Relaxed surfaces of Pt3In3Cu2 (Cmcm)

Miller indices refer to the conventional cell with roughly a = 12.9 Å, b = 7.5 Å, c = 5.5 Å. A slab's termination, or an adsorbate's site, needn't be the most stable one. Unless it was free, the lattice is the bulk crystal's, which may come from another functional.

A (100) slab (8 Cu, 12 In and 12 Pt atoms), relaxed in r2SCAN:
32
Lattice="5.5792 0 0 0 7.4779 0 0 0 25.2906" pbc="T T F"
Pt 0 0 7.404
Pt 2.79 0 7.404
Cu 1.395 2.349 7.436
In 4.184 2.324 7.376
Cu 4.184 5.129 7.436
In 1.395 5.154 7.376
Pt 0 3.739 9.361
Pt 2.79 3.739 9.361
In 1.395 0.876 9.54
In 4.184 6.602 9.54
In 4.184 2.351 11.32
In 1.395 5.127 11.32
Cu 1.395 2.496 11.503
Cu 4.184 4.981 11.503
Pt 0 0 11.785
Pt 2.79 0 11.785
Pt 0 3.739 13.506
Pt 2.79 3.739 13.506
Cu 4.184 1.243 13.787
Cu 1.395 6.235 13.787
In 1.395 1.388 13.971
In 4.184 6.09 13.971
In 4.184 2.863 15.751
In 1.395 4.615 15.751
Pt 0 0 15.93
Pt 2.79 0 15.93
In 1.395 1.415 17.915
Cu 4.184 1.39 17.854
Pt 0 3.739 17.887
Pt 2.79 3.739 17.887
Cu 1.395 6.088 17.854
In 4.184 6.063 17.915

A (110) slab (8 Cu, 12 In and 12 Pt atoms), relaxed in r2SCAN:
32
Lattice="5.5792 0 0 0 7.4108 0 0 0 25.7257" pbc="T T F"
In 4.184 5.281 7.089
In 1.395 2.575 7.316
Cu 4.184 2.638 7.513
Pt 2.844 0.269 7.767
Pt 5.525 0.269 7.767
In 1.395 6.035 9.313
Pt 0.016 3.691 9.607
Pt 2.774 3.691 9.607
Cu 4.184 6.096 9.602
Cu 1.395 1.286 9.739
In 4.184 1.369 9.96
Cu 1.395 4.815 11.705
Pt 0.007 7.204 11.737
Pt 2.783 7.204 11.737
In 4.184 4.628 11.785
In 1.395 2.222 12.113
In 4.184 1.281 13.613
In 1.395 6.286 13.941
Pt 2.797 3.71 13.989
Pt 5.572 3.71 13.989
Cu 4.184 6.099 14.021
In 1.395 2.134 15.766
Cu 4.184 2.217 15.986
Cu 1.395 4.818 16.123
Pt 2.805 7.223 16.119
Pt 5.564 7.223 16.119
In 4.184 4.879 16.413
Pt 0.054 3.234 17.959
Pt 2.736 3.234 17.959
Cu 1.395 0.865 18.212
In 4.184 0.928 18.41
In 1.395 5.633 18.636

A (310) slab (12 Cu, 18 In and 18 Pt atoms), relaxed in r2SCAN:
48
Lattice="5.5792 0 0 0 12.9134 0 0 0 24.5792" pbc="T T F"
In 4.184 8.661 7.211
In 4.184 12.858 7.237
Cu 1.395 12.754 7.441
In 4.184 4.247 7.7
Cu 1.395 4.317 7.662
Pt 0.024 2.055 8.501
Pt 2.766 2.055 8.501
Pt 0.01 6.39 8.612
Pt 2.78 6.39 8.612
Pt 2.805 10.855 8.697
Pt 5.564 10.855 8.697
In 1.395 8.612 9.334
Cu 4.184 8.535 9.782
Cu 4.184 0.024 9.894
In 1.395 0.177 9.973
In 1.395 3.878 10.143
In 4.184 2.393 10.898
In 4.184 6.16 10.952
Cu 1.395 6.394 10.951
Cu 1.395 10.659 11.075
In 4.184 10.693 11.246
Pt 0.016 8.462 12.115
Pt 2.774 8.462 12.115
Pt 0 12.836 12.29
Pt 2.79 12.836 12.29
Pt 2.805 4.296 12.464
Pt 5.563 4.296 12.464
In 1.395 2.066 13.333
Cu 4.184 2.1 13.504
Cu 4.184 6.364 13.628
In 1.395 6.599 13.627
In 1.395 10.366 13.681
In 4.184 8.881 14.437
In 4.184 12.582 14.606
Cu 1.395 12.735 14.685
Cu 1.395 4.223 14.797
In 4.184 4.146 15.245
Pt 0.016 1.903 15.882
Pt 2.774 1.903 15.882
Pt 2.799 6.368 15.967
Pt 5.57 6.368 15.967
Pt 2.813 10.703 16.078
Pt 5.555 10.703 16.078
Cu 4.184 8.442 16.917
In 1.395 8.511 16.879
Cu 4.184 0.005 17.138
In 1.395 12.814 17.342
In 1.395 4.098 17.368
